Relaxed structures from a DFT study of gaseous Mn(O2CH); name: (formato)manganese

They can include metastable forms and fragments. An ion may have rearranged or come apart. Learned potentials proposed many of the starting structures.

The neutral form of Mn(O2CH) (1 C, 1 H, 1 Mn and 2 O atoms, septet), relaxed in ωB97X-D3(BJ):
5
pbc="F F F"
Mn 0.376 -1.078 1.574
O 0.39 0.839 0.603
C -0.101 0.288 -0.421
O -0.353 -0.948 -0.446
H -0.313 0.899 -1.311

The cation of Mn(O2CH) (1 C, 1 H, 1 Mn and 2 O atoms, charge +1, sextet), relaxed in ωB97X-D3(BJ):
5
pbc="F F F"
Mn 0.357 -1.018 1.466
O 0.421 0.801 0.632
C -0.099 0.284 -0.409
O -0.364 -0.962 -0.401
H -0.314 0.895 -1.289

The anion of Mn(O2CH) (1 C, 1 H, 1 Mn and 2 O atoms, charge -1, sextet), relaxed in ωB97X-D3(BJ):
5
pbc="F F F"
Mn -1.198 0.035 -1.814
O 0.904 0.25 -0.609
C 0.306 -0.009 0.462
O -0.922 -0.247 0.564
H 0.911 -0.029 1.397
